Relaxed structures: P-3m1 Ge2Sb2Te5(0001) on F-43m BeSe(110)

5 cells of Ge2Sb2Te5(0001) on 4 of BeSe(110), with [1-100] along [1-10]; the film is strained by −0.8% and −2.8% in the plane and +1.9% along its normal. The learned potential PET-MAD placed the film on the substrate, for up to three pairs of terminations. DFT then relaxed up to 6 Å on each side of the interface, with the rest of the substrate held and the rest of the film rigid, and the same atoms of each slab alone.

The interface (40 Be, 20 Ge, 20 Sb, 40 Se and 50 Te atoms), relaxed in r2SCAN+rVV10:
170
Lattice="-7.291 0 0 -3.6455 -10.311 0 0 0 67.2" pbc="T T F"
Se -7.289 -9.103 7.625
Se -3.643 -9.103 7.625
Se -7.289 -3.948 7.625
Se -3.643 -3.948 7.625
Be -9.112 -8.102 8.173
Be -5.466 -8.102 8.173
Be -5.466 -2.946 8.173
Be -1.821 -2.946 8.173
Be -7.288 -10.3 9.503
Be -3.643 -10.3 9.503
Be -7.288 -5.144 9.503
Be -3.643 -5.144 9.503
Se -9.112 -6.44 9.565
Se -5.467 -6.44 9.565
Se -5.467 -1.284 9.565
Se -1.821 -1.284 9.565
Se -7.29 -9.031 11.372
Se -3.645 -9.031 11.372
Be -9.112 -7.738 11.394
Be -5.467 -7.738 11.394
Se -7.29 -3.875 11.372
Se -3.645 -3.875 11.372
Be -5.467 -2.582 11.394
Be -1.821 -2.582 11.394
Se -9.114 -6.444 13.194
Se -5.468 -6.444 13.194
Be -7.291 -5.155 13.194
Be -3.646 -5.155 13.194
Se -5.468 -1.289 13.194
Se -1.823 -1.289 13.194
Be -3.646 0 13.194
Be 0 0 13.194
Se -7.291 -9.022 15.016
Se -3.646 -9.022 15.016
Be -9.114 -7.733 15.016
Be -5.468 -7.733 15.016
Se -7.291 -3.867 15.016
Se -3.646 -3.867 15.016
Be -5.468 -2.578 15.016
Be -1.823 -2.578 15.016
Se -9.114 -6.444 16.839
Se -5.468 -6.444 16.839
Be -7.291 -5.155 16.839
Be -3.646 -5.155 16.839
Se -5.468 -1.289 16.839
Se -1.823 -1.289 16.839
Be -3.646 0 16.839
Be 0 0 16.839
Se -7.291 -9.022 18.662
Se -3.646 -9.022 18.662
Be -9.114 -7.733 18.662
Be -5.468 -7.733 18.662
Se -7.291 -3.867 18.662
Se -3.646 -3.867 18.662
Be -5.468 -2.578 18.662
Be -1.823 -2.578 18.662
Se -9.117 -6.455 20.487
Se -5.471 -6.455 20.487
Be -7.294 -5.16 20.467
Be -3.649 -5.159 20.468
Se -5.472 -1.299 20.487
Se -1.825 -1.299 20.487
Be -3.648 -0.005 20.466
Be -0.003 -0.003 20.469
Se -7.297 -9.018 22.297
Se -3.651 -9.013 22.3
Se -7.296 -3.861 22.297
Se -3.651 -3.858 22.299
Be -9.118 -7.723 22.357
Be -5.475 -7.723 22.356
Be -5.476 -2.566 22.357
Be -1.826 -2.567 22.356
Be -7.297 -5.49 23.719
Be -3.652 -5.49 23.719
Be -7.299 -0.326 23.732
Be -3.652 -0.344 23.71
Se -9.12 -6.518 24.226
Se -5.475 -6.521 24.225
Se -5.479 -1.364 24.227
Se -1.827 -1.365 24.226
Te -3.679 -9.657 27.429
Te -7.321 -3.505 27.426
Te -7.322 -7.641 27.471
Te -3.68 -5.51 27.483
Te -3.677 -1.42 27.515
Sb -8.553 -9.669 29.219
Sb -4.911 -7.62 29.189
Sb -8.543 -5.544 29.186
Sb -4.914 -3.49 29.223
Sb -1.252 -1.426 29.177
Te -6.129 -9.678 31.229
Te -2.484 -3.485 31.234
Te -9.779 -7.606 31.261
Te -6.132 -5.557 31.252
Te -6.132 -1.425 31.274
Ge -3.717 -9.683 32.947
Ge -7.363 -7.621 32.947
Ge -3.717 -5.559 32.947
Ge -7.363 -3.497 32.947
Ge -3.717 -1.435 32.947
Te -8.577 -9.681 34.694
Te -4.932 -7.619 34.694
Te -8.577 -5.556 34.694
Te -4.932 -3.494 34.694
Te -1.286 -1.432 34.694
Ge -6.153 -9.684 36.445
Ge -9.798 -7.622 36.445
Ge -6.153 -5.56 36.445
Ge -2.507 -3.498 36.445
Ge -6.153 -1.435 36.445
Te -3.727 -9.682 38.135
Te -7.372 -7.62 38.135
Te -3.727 -5.557 38.135
Te -7.372 -3.495 38.135
Te -3.727 -1.433 38.135
Sb -8.591 -9.685 40.201
Sb -4.945 -7.623 40.201
Sb -8.591 -5.56 40.201
Sb -4.945 -3.498 40.201
Sb -1.3 -1.436 40.201
Te -6.171 -9.682 41.936
Te -9.817 -7.62 41.936
Te -6.171 -5.558 41.936
Te -2.526 -3.496 41.936
Te -6.171 -1.434 41.936
Te -3.691 -9.681 45.118
Te -7.336 -7.619 45.118
Te -3.691 -5.556 45.118
Te -7.336 -3.494 45.118
Te -3.691 -1.432 45.118
Sb -8.566 -9.68 46.854
Sb -4.92 -7.618 46.854
Sb -8.566 -5.556 46.854
Sb -4.92 -3.494 46.854
Sb -1.275 -1.431 46.854
Te -6.139 -9.681 48.92
Te -9.785 -7.619 48.92
Te -6.139 -5.556 48.92
Te -2.494 -3.494 48.92
Te -6.139 -1.432 48.92
Ge -3.717 -9.683 50.61
Ge -7.363 -7.621 50.61
Ge -3.717 -5.559 50.61
Ge -7.363 -3.497 50.61
Ge -3.717 -1.435 50.61
Te -8.577 -9.681 52.358
Te -4.932 -7.619 52.358
Te -8.577 -5.556 52.358
Te -4.932 -3.494 52.358
Te -1.286 -1.432 52.358
Ge -6.153 -9.684 54.109
Ge -9.798 -7.622 54.109
Ge -6.153 -5.56 54.109
Ge -2.507 -3.498 54.109
Ge -6.153 -1.435 54.109
Te -3.74 -9.68 55.792
Te -7.386 -7.618 55.792
Te -3.74 -5.556 55.792
Te -7.386 -3.493 55.792
Te -3.74 -1.431 55.792
Sb -8.612 -9.681 57.845
Sb -4.967 -7.619 57.845
Sb -8.612 -5.556 57.845
Sb -4.966 -3.494 57.845
Sb -1.321 -1.432 57.845
Te -6.202 -9.678 59.583
Te -9.847 -7.616 59.583
Te -6.202 -5.554 59.583
Te -2.556 -3.492 59.583
Te -6.202 -1.429 59.583

The strained slab of P-3m1 Ge2Sb2Te5(0001) alone (20 Ge, 20 Sb and 50 Te atoms), relaxed in r2SCAN+rVV10:
90
Lattice="-7.291 0 0 -3.6455 -10.311 0 0 0 46.08" pbc="T T F"
Te -3.675 -9.673 6.985
Te -7.321 -7.616 6.982
Te -3.679 -5.552 6.984
Te -7.321 -3.491 6.981
Te -3.675 -1.427 6.984
Sb -8.553 -9.673 8.723
Sb -4.91 -7.611 8.722
Sb -8.553 -5.55 8.72
Sb -4.907 -3.486 8.723
Sb -1.261 -1.425 8.721
Te -6.14 -9.675 10.775
Te -9.786 -7.612 10.775
Te -6.141 -5.55 10.777
Te -2.493 -3.488 10.776
Te -6.141 -1.426 10.776
Ge -3.735 -9.678 12.463
Ge -7.38 -7.616 12.463
Ge -3.735 -5.554 12.463
Ge -7.38 -3.491 12.463
Ge -3.735 -1.429 12.463
Te -8.595 -9.675 14.21
Te -4.949 -7.613 14.21
Te -8.595 -5.551 14.21
Te -4.949 -3.489 14.21
Te -1.304 -1.427 14.21
Ge -6.17 -9.679 15.962
Ge -9.816 -7.617 15.962
Ge -6.17 -5.554 15.962
Ge -2.525 -3.492 15.962
Ge -6.17 -1.43 15.962
Te -3.744 -9.676 17.652
Te -7.39 -7.614 17.652
Te -3.744 -5.552 17.652
Te -7.39 -3.49 17.652
Te -3.744 -1.428 17.652
Sb -8.608 -9.679 19.717
Sb -4.963 -7.617 19.717
Sb -8.608 -5.555 19.717
Sb -4.963 -3.493 19.717
Sb -1.317 -1.431 19.717
Te -6.189 -9.677 21.452
Te -9.835 -7.615 21.452
Te -6.189 -5.553 21.452
Te -2.544 -3.49 21.452
Te -6.189 -1.428 21.452
Te -3.709 -9.675 24.634
Te -7.354 -7.613 24.634
Te -3.709 -5.551 24.634
Te -7.354 -3.489 24.634
Te -3.709 -1.427 24.634
Sb -8.583 -9.675 26.37
Sb -4.938 -7.613 26.37
Sb -8.583 -5.55 26.37
Sb -4.938 -3.488 26.37
Sb -1.292 -1.426 26.37
Te -6.157 -9.675 28.436
Te -9.803 -7.613 28.436
Te -6.157 -5.551 28.436
Te -2.512 -3.489 28.436
Te -6.157 -1.427 28.436
Ge -3.735 -9.678 30.126
Ge -7.38 -7.616 30.126
Ge -3.735 -5.554 30.126
Ge -7.38 -3.491 30.126
Ge -3.735 -1.429 30.126
Te -8.595 -9.675 31.874
Te -4.949 -7.613 31.874
Te -8.595 -5.551 31.874
Te -4.949 -3.489 31.874
Te -1.304 -1.427 31.874
Ge -6.17 -9.679 33.625
Ge -9.816 -7.617 33.625
Ge -6.17 -5.554 33.625
Ge -2.525 -3.492 33.625
Ge -6.17 -1.43 33.625
Te -3.758 -9.675 35.308
Te -7.404 -7.612 35.308
Te -3.758 -5.55 35.308
Te -7.404 -3.488 35.308
Te -3.758 -1.426 35.308
Sb -8.63 -9.675 37.361
Sb -4.984 -7.613 37.361
Sb -8.63 -5.551 37.361
Sb -4.984 -3.489 37.361
Sb -1.339 -1.427 37.361
Te -6.219 -9.673 39.099
Te -9.865 -7.611 39.099
Te -6.219 -5.548 39.099
Te -2.574 -3.486 39.099
Te -6.219 -1.424 39.099
